Relaxed surfaces of RuCAg2O2F6 (P-1)

Miller indices refer to the conventional cell with roughly a = 5.6 Å, b = 5.7 Å, c = 6.7 Å, alpha = 87.2°, beta = 96.0°, gamma = 112.8°. A slab's termination, or an adsorbate's site, needn't be the most stable one. Unless it was free, the lattice is the bulk crystal's, which may come from another functional.

A (001) slab (8 Ag, 4 C, 24 F, 8 O and 4 Ru atoms), relaxed in r2SCAN:
48
Lattice="5.5423 0 0 -1.3654 10.4443 0 0 0 28.5227" pbc="T T F"
O -0.387 4.278 7.222
C -0.545 5.388 7.503
O -0.7 6.517 7.752
F 3.27 4.569 9.522
F -0.183 9.865 9.483
F 4.166 0.24 9.944
F 2.641 7.321 9.939
F 0.621 2.147 9.99
F 0.719 5.371 9.991
Ag -0.373 7.546 10.08
Ag 3.107 2.306 10.182
Ru 0.315 0.424 10.845
Ru 2.397 5.632 10.871
Ag 1.713 8.968 11.576
Ag -0.359 3.742 11.676
F 4.075 5.895 11.748
F 4.199 9.151 11.714
F 1.998 0.631 11.764
F 2.154 3.944 11.808
F 4.988 1.427 12.229
F 1.516 6.684 12.216
O -0.051 4.766 14.011
O 2.049 9.919 14.007
C 3.257 0.597 14.26
C -0.207 5.89 14.262
O 3.1 1.721 14.511
O -0.366 7.011 14.515
F 3.604 5.059 16.293
F 0.169 10.247 16.306
F 0.896 2.542 16.714
F 4.517 0.591 16.775
Ag 3.409 2.744 16.846
F 1.052 5.855 16.758
F 3.027 7.779 16.808
Ag -0.029 7.963 16.946
Ru 0.653 0.855 17.651
Ru 2.734 6.062 17.677
Ag -0.057 4.181 18.34
Ag 2.058 9.385 18.442
F 2.331 1.115 18.531
F 2.429 4.339 18.532
F 4.425 6.247 18.579
F -0.956 9.61 18.583
F -0.22 1.917 19
F 1.867 7.066 19.039
O 2.385 10.413 20.77
C 3.596 1.098 21.02
O 3.438 2.208 21.3

A (1-12) slab (16 Ag, 8 C, 48 F, 16 O and 8 Ru atoms), relaxed in r2SCAN:
96
Lattice="12.522 0 0 6.582 11.8795 0 0 0 25.1347" pbc="T T F"
O 8.698 8.463 7.12
C 7.635 8.032 7.333
F 11.654 11.287 7.282
F 7.658 0.701 7.383
F 17.938 11.142 7.443
F 1.446 0.499 7.481
O 6.582 7.59 7.51
F 11.63 1.802 8.416
Ag 9.733 10.388 8.404
F 5.34 1.831 8.498
Ru 6.248 0.139 8.576
Ag 15.992 10.404 8.632
Ru 12.508 0.118 8.691
F 13.701 10.288 8.704
Ag 9.403 1.393 8.84
Ag 3.158 1.347 9.035
F 7.413 10.283 8.987
F 10.872 8.612 9.753
F 7.399 0.824 9.945
O 10.015 3.623 9.927
C 4.751 4.143 9.945
C 11.076 4.101 9.911
O 5.81 4.614 9.9
O 12.127 4.59 9.88
F 17.159 8.611 9.85
F 11.462 11.483 9.882
F 1.109 0.932 10.013
O 3.686 3.678 9.968
F 8.188 7.633 10.021
F 17.69 11.59 9.999
F 14.607 7.482 10.076
Ag 12.787 9.62 10.982
F 15.147 9.926 11.094
F 10.309 6.37 11.222
Ru 9.647 8.149 11.194
Ag 6.525 9.646 11.176
F 9.002 9.915 11.206
Ru 15.908 8.166 11.279
Ag 6.505 6.682 11.363
Ag 12.761 6.691 11.405
F 4.16 6.4 11.465
O 8.84 0.841 12.437
F 11.121 8.641 12.369
O 2.628 0.807 12.526
F 7.643 4.719 12.476
F 13.91 4.733 12.461
F 17.226 8.844 12.483
C 1.611 0.253 12.621
C 7.841 0.263 12.562
F 8.41 7.656 12.619
F 11.346 3.57 12.657
F 4.917 3.783 12.718
F 14.658 7.698 12.694
O 7.178 11.576 12.711
O 13.42 11.57 12.69
Ag 9.523 5.733 13.728
F 11.861 6.02 13.658
Ag 3.289 5.765 13.761
F 5.765 6.057 13.844
F 7.004 2.485 13.934
Ru 6.386 4.268 13.896
Ru 12.649 4.258 13.865
Ag 9.491 2.798 13.998
F 13.418 2.496 14.066
Ag 3.235 2.838 14.111
F 10.778 0.812 15.085
F 4.507 0.953 15.126
F 7.848 4.758 15.078
F 13.936 4.95 15.07
O 12.353 8.677 15.096
F 14.948 11.444 15.11
O 10.213 7.784 15.226
C 11.281 8.233 15.151
F 5.14 3.844 15.329
F 11.396 3.796 15.284
O 16.541 7.821 15.264
C 5.075 8.304 15.252
O 6.139 8.77 15.252
F 8.582 11.558 15.311
Ag 12.864 11.11 15.694
F 8.674 2.061 16.184
Ag 12.604 1.971 16.447
Ru 9.555 0.327 16.468
Ru 3.268 0.4 16.546
F 2.368 2.113 16.463
F 10.807 10.613 16.549
Ag 6.378 2.003 16.567
F 17.059 10.519 16.714
Ag 6.726 10.97 16.752
O 9.442 4.826 17.606
F 10.84 1.118 17.693
F 4.537 1.165 17.737
F 14.848 11.803 17.745
C 8.395 4.365 17.767
F 8.589 11.683 17.884
O 7.335 3.917 17.962

A (1-11) slab (12 Ag, 6 C, 36 F, 12 O and 6 Ru atoms), relaxed in r2SCAN:
72
Lattice="8.9835 0 0 4.018 11.8598 0 0 0 24.7046" pbc="T T F"
F 9.26 1.382 7.392
F 11.252 7.308 7.379
F 2.613 4.472 7.717
F 4.635 10.402 7.714
F 9.115 5.574 7.999
F 11.138 11.504 7.994
O 4.351 1.017 8.434
O 6.344 6.944 8.418
Ag 10.716 9.32 8.545
Ag 8.697 3.392 8.574
Ru 8.877 0 8.687
C 6.42 5.814 8.674
Ru 10.873 5.934 8.684
C 8.442 11.745 8.68
O 6.496 4.678 8.903
O 8.515 10.606 8.898
Ag 2.405 2.519 9.101
Ag 4.418 8.449 9.102
F 1.657 0.312 9.43
F 3.655 6.247 9.424
F 8.162 1.435 9.73
F 10.163 7.377 9.721
F 10.488 4.612 10.082
F 12.506 10.534 10.078
F 4.032 3.186 10.861
F 6.044 9.119 10.864
F 3.981 0.357 11.377
F 5.986 6.29 11.372
F 1.829 1.916 11.749
F 3.838 7.851 11.748
Ag 3.324 5.423 11.76
Ag 5.335 11.351 11.765
O 7.941 3.114 12.058
O 9.949 9.046 12.068
Ru 3.617 2.003 12.352
C 8.109 2.003 12.352
Ru 5.626 7.933 12.352
C 10.118 7.933 12.352
O 8.277 0.891 12.646
O 10.286 6.819 12.637
Ag 5.917 4.514 12.939
Ag 7.928 10.442 12.944
F 5.405 2.089 12.956
F 7.414 8.014 12.957
F 3.253 3.648 13.327
F 5.266 9.576 13.333
F 3.202 0.819 13.844
F 5.208 6.746 13.84
F 7.729 5.331 14.626
F 9.747 11.253 14.622
F 8.056 2.57 14.974
F 10.073 8.488 14.984
F 5.577 3.694 15.275
F 7.597 9.618 15.281
Ag 4.829 1.486 15.604
Ag 6.834 7.416 15.603
O 2.737 5.259 15.807
O 4.756 11.187 15.801
Ru 7.341 4.005 16.018
C 2.81 4.12 16.025
Ru 9.362 9.931 16.02
C 4.832 10.051 16.03
Ag 7.52 0.613 16.131
Ag 9.52 6.545 16.159
O 2.883 2.988 16.27
O 4.907 8.921 16.286
F 9.098 4.361 16.711
F 11.12 10.291 16.706
F 6.617 5.464 16.99
F 8.639 11.393 16.987
F 6.957 2.623 17.313
F 8.983 8.558 17.325

A (011) slab (12 Ag, 6 C, 36 F, 12 O and 6 Ru atoms), relaxed in r2SCAN:
72
Lattice="8.579 0 0 2.0293 11.064 0 0 0 26.118" pbc="T T F"
F 3.502 3.551 7.482
F 4.518 9.082 7.481
F 2.369 1.05 8.106
F 3.383 6.582 8.107
Ag 5.231 5.053 8.409
Ag 6.245 10.585 8.408
O 7.69 1.404 8.498
O 8.704 6.937 8.499
C 7.395 2.513 8.663
C 8.409 8.045 8.665
O 7.106 3.631 8.799
O 8.12 9.163 8.803
F 4.801 1.715 8.937
F 5.815 7.246 8.939
Ru 3.071 2.602 9.032
Ru 4.085 8.134 9.032
F 1.34 3.485 9.178
F 2.354 9.019 9.176
Ag 0.781 0.13 9.989
Ag 1.795 5.662 9.989
F 3.716 4.108 10.109
F 4.731 9.641 10.108
F 2.657 1.69 10.653
F 3.669 7.224 10.654
F 8.441 1.884 11.322
F 9.455 7.417 11.322
Ag 1.665 3.531 12.005
Ag 2.68 9.063 12.006
F 8.282 5.075 12.212
F 9.296 10.607 12.213
O 4.119 0.049 12.753
O 5.134 5.581 12.752
F 1.122 0.173 12.995
F 2.137 5.706 12.995
C 3.763 1.111 13.059
Ru 8.052 1.111 13.059
F 6.403 2.049 13.123
C 4.777 6.643 13.059
Ru 9.067 6.643 13.059
F 7.417 7.581 13.123
O 3.407 2.173 13.365
O 4.421 7.705 13.366
F 8.837 2.679 13.905
F 9.852 8.211 13.906
Ag 6.875 4.223 14.112
Ag 7.89 9.755 14.113
F 7.663 0.339 14.796
F 8.679 5.87 14.796
F 4.869 0.532 15.465
F 5.885 6.063 15.464
F 4.824 3.646 16.01
F 5.838 9.178 16.009
Ag 6.745 2.093 16.129
Ag 7.759 7.625 16.129
F 7.2 4.268 16.942
F 8.215 9.801 16.94
Ru 5.469 5.152 17.086
Ru 6.484 10.684 17.086
F 2.725 0.508 17.181
F 3.74 6.04 17.179
O 1.435 4.124 17.315
O 2.449 9.656 17.319
C 1.146 5.241 17.453
C 2.16 10.773 17.455
O 8.415 0.818 17.62
O 9.429 6.35 17.619
Ag 3.309 2.702 17.71
Ag 4.324 8.234 17.709
F 5.157 1.172 18.012
F 6.172 6.705 18.011
F 5.037 4.205 18.636
F 6.053 9.736 18.636
